Relaxed point defects in N3Nb4In2 (R-3m)

Each is one defect in a periodic cell, named by the atoms that it adds and removes. Nearby atoms may have rearranged, and its site needn't be the most stable one. Unless it was free, the lattice is the bulk crystal's, which may come from another functional.

One In vacancy (In23N36Nb48), relaxed in r2SCAN:
107
Lattice="-9.0841 -5.2447 0 0 10.4894 0 4.542 20.1047 -15.9004" pbc="T T T"
Nb -4.543 16.608 -14.515
Nb -1.514 16.608 -14.522
Nb -3.027 19.231 -14.517
Nb 0.001 19.229 -14.517
Nb 3.028 19.229 -14.519
Nb -4.54 21.853 -14.516
Nb -1.513 21.853 -14.523
Nb 1.514 21.852 -14.522
Nb -3.028 24.474 -14.523
Nb -0.001 24.475 -14.527
Nb 3.028 24.476 -14.521
Nb 1.514 27.098 -14.523
N -4.54 14.859 -13.182
N -1.519 14.862 -13.2
N -3.028 17.48 -13.18
N 0 17.48 -13.181
N 3.026 17.479 -13.182
N -4.545 20.104 -13.18
N -1.513 20.106 -13.181
N 1.513 20.105 -13.182
N -3.027 22.727 -13.181
N 0 22.721 -13.2
N 3.026 22.727 -13.178
N 1.518 25.351 -13.199
Nb -4.557 13.106 -11.8
Nb -1.515 13.111 -11.844
Nb -3.006 15.72 -11.802
Nb -0.001 15.735 -11.84
Nb 3.005 15.721 -11.801
Nb -4.528 18.35 -11.799
Nb -1.517 18.371 -11.8
Nb 1.516 18.37 -11.8
Nb -3.039 20.968 -11.8
Nb 0 21.004 -11.802
Nb 3.04 20.966 -11.799
Nb 1.514 23.6 -11.841
In -6.186 8.733 -9.401
In -3.029 8.74 -9.38
In -4.554 11.356 -9.392
In -1.457 11.477 -9.403
In 1.454 11.477 -9.402
In -6.058 13.983 -9.38
In -2.902 13.977 -9.403
In -1.445 16.497 -9.401
In 1.443 16.498 -9.4
In -4.532 16.6 -9.392
In -0.002 19.241 -9.392
In -4.537 6.118 -6.556
In -6.065 8.739 -6.551
In -3.025 8.743 -6.552
In 0.002 8.745 -6.555
In -4.542 11.362 -6.556
In -1.508 11.377 -6.552
In 1.515 11.375 -6.553
In -6.053 13.986 -6.552
In -3.012 13.982 -6.553
In -1.501 16.601 -6.553
In 1.508 16.601 -6.552
In 0.004 13.986 -6.425
Nb -6.05 1.747 -4.123
Nb -7.572 4.366 -4.123
Nb -4.542 4.375 -4.123
Nb -1.528 4.38 -4.086
Nb -6.057 6.994 -4.127
Nb -3.032 6.992 -4.123
Nb 0.001 6.989 -4.125
Nb -7.552 9.625 -4.083
Nb -4.538 9.619 -4.122
Nb -1.51 9.61 -4.121
Nb -3.025 12.238 -4.126
Nb 0.003 12.218 -4.084
N -6.048 0.003 -2.729
N -7.568 2.621 -2.741
N -4.54 2.623 -2.742
N -1.514 2.622 -2.732
N -6.056 5.244 -2.742
N -3.033 5.248 -2.732
N 0.001 5.246 -2.73
N -7.567 7.866 -2.729
N -4.541 7.868 -2.741
N -1.513 7.866 -2.74
N -3.025 10.489 -2.739
N 0.001 10.482 -2.729
Nb -6.055 -1.748 -1.396
Nb -7.57 0.873 -1.396
Nb -4.539 0.875 -1.401
Nb -1.513 0.872 -1.396
Nb -6.057 3.495 -1.405
Nb -3.027 3.495 -1.4
Nb 0.001 3.496 -1.39
Nb -7.569 6.118 -1.397
Nb -4.543 6.12 -1.403
Nb -1.513 6.118 -1.397
Nb -3.027 8.741 -1.401
Nb 0 8.738 -1.4
N -7.569 -2.623 -0.005
N -6.055 -0.001 -0.007
N -3.028 -0.002 -0.009
N -7.57 2.622 -0.013
N -4.542 2.621 -0.016
N -1.514 2.621 -0.009
N -6.056 5.244 -0.017
N -3.028 5.246 -0.014
N 0.001 5.246 -0.006
N -4.541 7.868 -0.013
N -1.513 7.868 -0.01
N -0.001 10.487 -0.007
